Relaxed structures from a DFT study of these cases:
- the reaction Al* + F* + Hhfac(g) → Al(hfac)* + HF(g) at a top Al atom (originally bonded to 3 N and 3 F) on AlN(0001), with three F for every four top Al atoms
- a top Al atom (originally bonded to 3 N and 3 F) carrying 1 hfac (the surface has 1 F fewer) on AlN(0001), with three F for every four top Al atoms

They can include metastable forms and reference structures, such as a clean host or a free molecule. Learned potentials proposed many of the starting structures, and made any amorphous part.

A slab (Al64C5F17H13N64O2), relaxed in r2SCAN+rVV10 with the first 76 atoms held:
165
Lattice="12.415 0 0 -6.2075 10.7517 0 0 0 30" pbc="T T F"
H 1.543 0.901 6
H 4.665 0.901 6
H 7.751 0.901 6
H 10.872 0.901 6
H 0 3.574 6
H 6.208 3.574 6
H -1.561 6.277 6
H 1.561 6.277 6
H 4.647 6.277 6
H 7.768 6.277 6
H -3.103 8.949 6
H 3.104 8.949 6
N 1.554 0.895 7.023
N 4.654 0.895 7.023
N 7.761 0.895 7.023
N 10.862 0.895 7.023
N 0 3.586 7.022
N 3.104 3.584 7.022
N 6.208 3.586 7.022
N 9.311 3.584 7.022
N -1.55 6.271 7.023
N 1.55 6.271 7.023
N 4.658 6.271 7.023
N 7.758 6.271 7.023
N -3.104 8.962 7.022
N 0 8.96 7.022
N 3.104 8.962 7.022
N 6.208 8.96 7.022
Al 0 1.792 7.617
Al 6.208 1.792 7.617
Al 3.104 1.865 7.586
Al 9.311 1.865 7.586
Al -1.615 4.443 7.586
Al 1.616 4.443 7.586
Al 4.592 4.443 7.586
Al 7.823 4.443 7.586
Al -3.104 7.168 7.617
Al 0 7.241 7.586
Al 3.104 7.168 7.617
Al 6.208 7.241 7.586
Al -4.719 9.819 7.586
Al -1.488 9.819 7.586
Al 1.488 9.819 7.586
Al 4.719 9.819 7.586
N 0 1.792 9.481
N 3.104 1.792 9.481
N 6.207 1.792 9.481
N 9.311 1.792 9.481
N -1.552 4.48 9.481
N 1.552 4.48 9.481
N 4.656 4.48 9.481
N 7.759 4.48 9.481
N -3.104 7.168 9.481
N 0 7.168 9.481
N 3.104 7.168 9.481
N 6.207 7.168 9.481
N -4.656 9.856 9.481
N -1.552 9.856 9.481
N 1.552 9.856 9.481
N 4.656 9.856 9.481
Al 1.552 0.896 10.069
Al 4.656 0.896 10.069
Al 7.759 0.896 10.069
Al 10.863 0.896 10.069
Al 0 3.584 10.069
Al 3.104 3.584 10.069
Al 6.207 3.584 10.069
Al 9.311 3.584 10.069
Al -1.552 6.272 10.069
Al 1.552 6.272 10.069
Al 4.656 6.272 10.069
Al 7.759 6.272 10.069
Al -3.104 8.96 10.069
Al 0 8.96 10.069
Al 3.104 8.96 10.069
Al 6.208 8.96 10.069
N 4.652 0.884 11.942
N 7.755 0.882 11.941
N 0.002 3.575 11.943
N 6.201 3.608 11.918
N 9.283 3.558 11.938
N -1.559 6.266 11.939
N 4.657 6.284 11.948
N -0.001 8.957 11.945
N 1.552 0.911 11.982
N 10.861 0.915 11.979
N 3.114 3.567 11.956
N 1.567 6.267 11.959
N 7.777 6.285 11.956
N -3.103 8.945 11.969
N 3.107 8.961 11.958
N 6.209 8.978 11.95
Al 6.204 1.814 12.483
Al -1.579 4.456 12.499
Al 1.562 4.454 12.533
Al -0.009 7.168 12.521
Al -0.002 1.8 12.631
Al 3.124 1.779 12.618
Al 9.284 1.778 12.61
Al 4.655 4.488 12.559
Al 7.753 4.488 12.553
Al -3.088 7.16 12.616
Al 3.121 7.181 12.568
Al 6.219 7.187 12.555
Al -1.552 9.846 12.58
Al 1.547 9.846 12.578
Al -4.652 9.863 12.6
Al 4.661 9.87 12.595
N 6.2 1.876 14.3
N -1.623 4.421 14.333
N 1.568 4.459 14.422
N 4.649 4.509 14.431
N 7.74 4.503 14.423
N 0.005 7.141 14.39
N 6.224 7.188 14.419
N 3.19 1.768 14.539
N 9.21 1.757 14.529
N -0.003 1.862 14.548
N -3.036 7.119 14.546
N 3.105 7.163 14.48
N -1.538 9.837 14.465
N 1.534 9.832 14.465
N -4.643 9.868 14.476
N 4.655 9.878 14.471
Al 1.543 6.252 14.846
Al 4.812 0.865 15.017
Al 7.59 0.864 15.014
Al 6.198 3.61 15.006
Al 9.258 3.58 15.05
Al -0.047 3.705 15.015
Al -1.452 6.147 15.028
Al 4.693 6.282 15.027
Al 7.755 6.271 15.039
Al 10.832 0.911 15.146
Al 3.137 3.584 15.093
Al -0.006 8.923 15.119
Al -3.095 8.961 15.123
Al 3.11 8.984 15.105
Al 6.214 8.979 15.091
Al 1.576 0.905 15.152
F -0.274 5.195 16.247
F 6.209 0.474 16.276
F 6.193 3.409 16.661
F 2.992 3.794 16.735
F 9.435 3.843 16.685
F -0.053 8.448 16.715
F 6.192 8.828 16.742
F 1.621 0.98 16.801
F 10.762 0.98 16.794
O 4.753 6.222 16.771
O 7.563 6.198 16.777
F 3.039 8.905 16.758
F -3.071 8.953 16.778
C 4.937 6.353 18.011
C 7.384 6.352 18.014
F -2.657 6.407 18.094
F 2.563 6.38 18.088
C 6.159 6.406 18.665
C 3.653 6.452 18.858
C 8.667 6.474 18.863
F -3.74 7.63 19.522
F 3.63 7.603 19.527
F 3.613 5.448 19.741
H 6.157 6.523 19.74
F 8.716 5.478 19.753

A slab (Al64C5F17H13N64O2), relaxed in r2SCAN+rVV10 with the first 76 atoms held:
165
Lattice="12.415 0 0 -6.2075 10.7517 0 0 0 30" pbc="T T F"
H 1.543 0.901 6
H 4.665 0.901 6
H 7.751 0.901 6
H 10.872 0.901 6
H 0 3.574 6
H 6.208 3.574 6
H -1.561 6.277 6
H 1.561 6.277 6
H 4.647 6.277 6
H 7.768 6.277 6
H -3.103 8.949 6
H 3.104 8.949 6
N 1.554 0.895 7.023
N 4.654 0.895 7.023
N 7.761 0.895 7.023
N 10.862 0.895 7.023
N 0 3.586 7.022
N 3.104 3.584 7.022
N 6.208 3.586 7.022
N 9.311 3.584 7.022
N -1.55 6.271 7.023
N 1.55 6.271 7.023
N 4.658 6.271 7.023
N 7.758 6.271 7.023
N -3.104 8.962 7.022
N 0 8.96 7.022
N 3.104 8.962 7.022
N 6.208 8.96 7.022
Al 0 1.792 7.617
Al 6.208 1.792 7.617
Al 3.104 1.865 7.586
Al 9.311 1.865 7.586
Al -1.615 4.443 7.586
Al 1.616 4.443 7.586
Al 4.592 4.443 7.586
Al 7.823 4.443 7.586
Al -3.104 7.168 7.617
Al 0 7.241 7.586
Al 3.104 7.168 7.617
Al 6.208 7.241 7.586
Al -4.719 9.819 7.586
Al -1.488 9.819 7.586
Al 1.488 9.819 7.586
Al 4.719 9.819 7.586
N 0 1.792 9.481
N 3.104 1.792 9.481
N 6.207 1.792 9.481
N 9.311 1.792 9.481
N -1.552 4.48 9.481
N 1.552 4.48 9.481
N 4.656 4.48 9.481
N 7.759 4.48 9.481
N -3.104 7.168 9.481
N 0 7.168 9.481
N 3.104 7.168 9.481
N 6.207 7.168 9.481
N -4.656 9.856 9.481
N -1.552 9.856 9.481
N 1.552 9.856 9.481
N 4.656 9.856 9.481
Al 1.552 0.896 10.069
Al 4.656 0.896 10.069
Al 7.759 0.896 10.069
Al 10.863 0.896 10.069
Al 0 3.584 10.069
Al 3.104 3.584 10.069
Al 6.207 3.584 10.069
Al 9.311 3.584 10.069
Al -1.552 6.272 10.069
Al 1.552 6.272 10.069
Al 4.656 6.272 10.069
Al 7.759 6.272 10.069
Al -3.104 8.96 10.069
Al 0 8.96 10.069
Al 3.104 8.96 10.069
Al 6.208 8.96 10.069
N 7.753 0.898 11.923
N -1.572 6.263 11.945
N 7.763 6.265 11.946
N -0.017 8.953 11.908
N 3.125 8.95 11.919
N 6.222 8.957 11.942
N 1.551 0.903 11.963
N 4.658 0.897 11.983
N 10.867 0.906 11.971
N 0.01 3.597 11.972
N 3.088 3.592 11.974
N 6.208 3.575 11.954
N 9.307 3.575 11.958
N 1.561 6.291 11.964
N 4.654 6.272 11.955
N -3.107 8.95 11.954
Al -0.025 7.176 12.539
Al 1.547 9.838 12.464
Al 4.67 9.84 12.527
Al 0.013 1.812 12.585
Al 3.095 1.804 12.589
Al 6.233 1.792 12.58
Al 9.281 1.788 12.567
Al -1.561 4.477 12.594
Al 1.549 4.516 12.628
Al 4.656 4.475 12.573
Al 7.759 4.479 12.581
Al -3.113 7.16 12.593
Al 3.117 7.184 12.582
Al 6.22 7.165 12.556
Al -1.548 9.825 12.561
Al -4.651 9.855 12.587
N 1.556 9.792 14.259
N 4.666 4.478 14.444
N -0.07 7.204 14.385
N 6.224 7.163 14.427
N 4.682 9.845 14.404
N 9.253 1.739 14.467
N -0.012 1.806 14.489
N 3.121 1.795 14.505
N 6.256 1.765 14.483
N -1.582 4.468 14.472
N 7.754 4.473 14.461
N -3.136 7.156 14.479
N 3.154 7.229 14.491
N -1.531 9.818 14.451
N -4.653 9.852 14.465
N 1.549 4.591 14.551
Al 10.835 0.879 14.835
Al 4.697 0.858 14.861
Al 4.688 6.269 15.004
Al 1.513 6.474 15.036
Al 3.07 9.072 15.032
Al 7.747 0.684 15.135
Al 1.548 0.881 15.131
Al -0.018 3.629 15.147
Al 3.111 3.627 15.132
Al 6.215 3.571 15.086
Al 9.287 3.551 15.088
Al -1.564 6.276 15.064
Al 7.742 6.254 15.065
Al 6.215 8.946 15.058
Al -3.1 8.951 15.088
Al 0.101 8.986 15.106
F 1.366 7.963 16.266
F 2.913 10.431 16.284
F 0.278 10.539 16.286
F 9.2 3.319 16.73
F 6.179 3.504 16.748
F -1.341 6.397 16.707
F 5.94 8.876 16.704
F -2.959 9.064 16.736
F 1.5 0.862 16.779
F -0.032 3.574 16.794
F 3.207 3.634 16.786
O 4.677 6.225 16.759
O 7.611 6.216 16.832
C 4.874 6.048 17.99
F 2.5 6.062 18.086
C 7.342 6.12 18.066
F 9.419 5.183 18.679
C 6.089 6.009 18.653
C 3.595 5.924 18.845
F -3.229 7.331 18.858
C 8.576 6.156 18.994
F 3.549 4.754 19.469
H 6.056 5.899 19.726
F 3.58 6.897 19.767
F 8.223 6.011 20.28

A slab (Al64C5F17H13N64O2), relaxed in r2SCAN+rVV10 with the first 76 atoms held:
165
Lattice="12.415 0 0 -6.2075 10.7517 0 0 0 30" pbc="T T F"
H 1.543 0.901 6
H 4.665 0.901 6
H 7.751 0.901 6
H 10.872 0.901 6
H 0 3.574 6
H 6.208 3.574 6
H -1.561 6.277 6
H 1.561 6.277 6
H 4.647 6.277 6
H 7.768 6.277 6
H -3.103 8.949 6
H 3.104 8.949 6
N 1.554 0.895 7.023
N 4.654 0.895 7.023
N 7.761 0.895 7.023
N 10.862 0.895 7.023
N 0 3.586 7.022
N 3.104 3.584 7.022
N 6.208 3.586 7.022
N 9.311 3.584 7.022
N -1.55 6.271 7.023
N 1.55 6.271 7.023
N 4.658 6.271 7.023
N 7.758 6.271 7.023
N -3.104 8.962 7.022
N 0 8.96 7.022
N 3.104 8.962 7.022
N 6.208 8.96 7.022
Al 0 1.792 7.617
Al 6.208 1.792 7.617
Al 3.104 1.865 7.586
Al 9.311 1.865 7.586
Al -1.615 4.443 7.586
Al 1.616 4.443 7.586
Al 4.592 4.443 7.586
Al 7.823 4.443 7.586
Al -3.104 7.168 7.617
Al 0 7.241 7.586
Al 3.104 7.168 7.617
Al 6.208 7.241 7.586
Al -4.719 9.819 7.586
Al -1.488 9.819 7.586
Al 1.488 9.819 7.586
Al 4.719 9.819 7.586
N 0 1.792 9.481
N 3.104 1.792 9.481
N 6.207 1.792 9.481
N 9.311 1.792 9.481
N -1.552 4.48 9.481
N 1.552 4.48 9.481
N 4.656 4.48 9.481
N 7.759 4.48 9.481
N -3.104 7.168 9.481
N 0 7.168 9.481
N 3.104 7.168 9.481
N 6.207 7.168 9.481
N -4.656 9.856 9.481
N -1.552 9.856 9.481
N 1.552 9.856 9.481
N 4.656 9.856 9.481
Al 1.552 0.896 10.069
Al 4.656 0.896 10.069
Al 7.759 0.896 10.069
Al 10.863 0.896 10.069
Al 0 3.584 10.069
Al 3.104 3.584 10.069
Al 6.207 3.584 10.069
Al 9.311 3.584 10.069
Al -1.552 6.272 10.069
Al 1.552 6.272 10.069
Al 4.656 6.272 10.069
Al 7.759 6.272 10.069
Al -3.104 8.96 10.069
Al 0 8.96 10.069
Al 3.104 8.96 10.069
Al 6.208 8.96 10.069
N 7.757 0.914 11.909
N 6.209 3.592 11.943
N 7.761 6.277 11.947
N -0.015 8.944 11.913
N 3.107 8.954 11.927
N 1.565 0.902 11.975
N 4.67 0.888 11.965
N 10.867 0.896 11.976
N 0.003 3.582 11.963
N 3.104 3.565 11.972
N 9.31 3.591 11.951
N -1.567 6.268 11.951
N 1.563 6.272 11.977
N 4.647 6.28 11.958
N -3.112 8.952 11.954
N 6.203 8.966 11.952
Al 9.286 1.803 12.546
Al -0.021 7.171 12.539
Al 1.535 9.865 12.462
Al 0.017 1.796 12.587
Al 3.132 1.774 12.632
Al 6.227 1.805 12.56
Al -1.557 4.479 12.592
Al 1.559 4.465 12.586
Al 4.656 4.478 12.569
Al 7.758 4.49 12.574
Al -3.113 7.166 12.595
Al 3.115 7.194 12.583
Al 6.215 7.173 12.559
Al -1.549 9.832 12.562
Al 4.643 9.835 12.567
Al -4.659 9.854 12.593
N 1.497 9.881 14.255
N 6.276 1.826 14.421
N 9.274 1.789 14.429
N 4.659 4.493 14.439
N -0.019 7.168 14.415
N 6.209 7.175 14.431
N -1.526 9.783 14.439
N -0.006 1.782 14.491
N -1.564 4.478 14.471
N 1.565 4.491 14.495
N 7.759 4.501 14.454
N -3.127 7.157 14.484
N 3.112 7.227 14.51
N -4.673 9.842 14.47
N 4.602 9.832 14.469
N 3.195 1.738 14.564
Al 10.818 0.885 14.837
Al 1.542 6.315 14.875
Al 4.838 0.799 15.024
Al 4.674 6.279 15.005
Al 7.757 0.791 15.092
Al 1.572 0.864 15.146
Al -0.016 3.594 15.132
Al 3.145 3.576 15.134
Al 6.217 3.594 15.057
Al 9.292 3.577 15.072
Al -1.561 6.274 15.083
Al 7.736 6.273 15.067
Al -3.104 8.956 15.085
Al 0.097 8.964 15.054
Al 6.182 8.955 15.08
Al 2.925 9.084 15.132
F 6.171 0.118 16.255
F 1.419 8.386 16.277
F 2.764 10.641 16.284
F 9.202 3.334 16.713
F 6.157 3.492 16.72
F -1.36 6.448 16.722
F 5.955 8.87 16.732
F -2.974 9.109 16.732
F 1.45 0.854 16.791
F -0.006 3.621 16.78
F 3.172 3.716 16.786
O 7.613 6.221 16.836
O 4.701 6.254 16.756
C 4.879 6.112 17.992
C 7.344 6.134 18.071
F 2.509 6.224 18.055
F -2.977 5.214 18.656
C 6.089 6.05 18.661
C 3.588 6.072 18.836
F -3.247 7.353 18.892
C 8.579 6.163 18.997
F 3.487 4.932 19.505
H 6.055 5.96 19.736
F 3.6 7.083 19.717
F 8.231 5.977 20.279

A slab (Al64C5F17H13N64O2), relaxed in r2SCAN+rVV10 with the first 76 atoms held:
165
Lattice="12.415 0 0 -6.2075 10.7517 0 0 0 30" pbc="T T F"
H 1.543 0.901 6
H 4.665 0.901 6
H 7.751 0.901 6
H 10.872 0.901 6
H 0 3.574 6
H 6.208 3.574 6
H -1.561 6.277 6
H 1.561 6.277 6
H 4.647 6.277 6
H 7.768 6.277 6
H -3.103 8.949 6
H 3.104 8.949 6
N 1.554 0.895 7.023
N 4.654 0.895 7.023
N 7.761 0.895 7.023
N 10.862 0.895 7.023
N 0 3.586 7.022
N 3.104 3.584 7.022
N 6.208 3.586 7.022
N 9.311 3.584 7.022
N -1.55 6.271 7.023
N 1.55 6.271 7.023
N 4.658 6.271 7.023
N 7.758 6.271 7.023
N -3.104 8.962 7.022
N 0 8.96 7.022
N 3.104 8.962 7.022
N 6.208 8.96 7.022
Al 0 1.792 7.617
Al 6.208 1.792 7.617
Al 3.104 1.865 7.586
Al 9.311 1.865 7.586
Al -1.615 4.443 7.586
Al 1.616 4.443 7.586
Al 4.592 4.443 7.586
Al 7.823 4.443 7.586
Al -3.104 7.168 7.617
Al 0 7.241 7.586
Al 3.104 7.168 7.617
Al 6.208 7.241 7.586
Al -4.719 9.819 7.586
Al -1.488 9.819 7.586
Al 1.488 9.819 7.586
Al 4.719 9.819 7.586
N 0 1.792 9.481
N 3.104 1.792 9.481
N 6.207 1.792 9.481
N 9.311 1.792 9.481
N -1.552 4.48 9.481
N 1.552 4.48 9.481
N 4.656 4.48 9.481
N 7.759 4.48 9.481
N -3.104 7.168 9.481
N 0 7.168 9.481
N 3.104 7.168 9.481
N 6.207 7.168 9.481
N -4.656 9.856 9.481
N -1.552 9.856 9.481
N 1.552 9.856 9.481
N 4.656 9.856 9.481
Al 1.552 0.896 10.069
Al 4.656 0.896 10.069
Al 7.759 0.896 10.069
Al 10.863 0.896 10.069
Al 0 3.584 10.069
Al 3.104 3.584 10.069
Al 6.207 3.584 10.069
Al 9.311 3.584 10.069
Al -1.552 6.272 10.069
Al 1.552 6.272 10.069
Al 4.656 6.272 10.069
Al 7.759 6.272 10.069
Al -3.104 8.96 10.069
Al 0 8.96 10.069
Al 3.104 8.96 10.069
Al 6.208 8.96 10.069
N 1.544 0.891 11.939
N 4.679 0.871 11.917
N 0.025 3.572 11.927
N 6.184 3.589 11.934
N 9.325 3.576 11.913
N 7.745 6.281 11.938
N 7.772 0.911 11.956
N 10.871 0.898 11.953
N 3.116 3.593 11.95
N -1.572 6.29 11.953
N 1.533 6.275 11.968
N 4.642 6.258 11.988
N -3.112 8.96 11.975
N 0.01 8.956 11.983
N 3.095 8.966 11.968
N 6.216 8.96 11.972
Al 3.126 1.777 12.471
Al 6.203 1.803 12.534
Al -1.531 4.473 12.484
Al 7.761 4.469 12.479
Al 0.004 1.793 12.57
Al 9.332 1.807 12.569
Al 1.56 4.475 12.571
Al 4.655 4.458 12.647
Al -3.139 7.168 12.592
Al -0.024 7.164 12.614
Al 3.087 7.17 12.587
Al 6.198 7.167 12.596
Al -1.549 9.847 12.593
Al -4.654 9.872 12.613
Al 1.548 9.884 12.608
Al 4.661 9.858 12.579
N 3.171 1.746 14.288
N -1.494 4.45 14.31
N 7.798 4.434 14.292
N 6.184 1.827 14.376
N 0.01 1.798 14.453
N 9.363 1.858 14.473
N 1.571 4.462 14.456
N -3.197 7.148 14.495
N -0.086 7.133 14.545
N 3.061 7.186 14.467
N 6.188 7.158 14.492
N -1.549 9.848 14.483
N -4.647 9.932 14.538
N 4.662 9.865 14.457
N 1.551 9.958 14.53
N 4.637 4.417 14.627
Al 4.68 0.914 14.989
Al 1.613 1.035 14.999
Al 7.751 1.09 15.021
Al 3.026 3.439 15.048
Al 9.352 3.699 14.979
Al -1.687 6.159 14.994
Al 3.106 8.995 15.04
Al 10.885 0.904 15.08
Al 0.003 3.588 15.07
Al 7.674 6.126 15.071
Al 1.52 6.248 15.083
Al 4.624 6.273 15.105
Al -3.111 8.959 15.115
Al -0.009 8.973 15.136
Al 6.212 8.975 15.111
Al 6.356 3.596 15.159
F -2.908 5.142 16.234
F 1.968 2.397 16.283
F 7.541 2.557 16.303
F 6.709 5.188 16.353
F 4.642 1.29 16.626
F 10.823 0.944 16.743
F -0.364 3.85 16.677
F 1.602 6.149 16.751
O 4.407 6.635 16.83
F -3.044 8.81 16.769
F 6.225 8.934 16.774
F 0.147 8.968 16.795
O 3.171 9.117 16.797
F 3.669 4.237 17.627
C 3.841 6.576 17.955
C 2.999 8.85 18.013
F 8.101 0.199 18.052
C 3.855 5.179 18.595
C 3.279 7.642 18.641
C 2.406 10.002 18.846
F 5.046 4.94 19.146
F 2.914 5.019 19.509
F 3.37 10.556 19.587
H 2.937 7.494 19.654
F 1.447 9.564 19.66
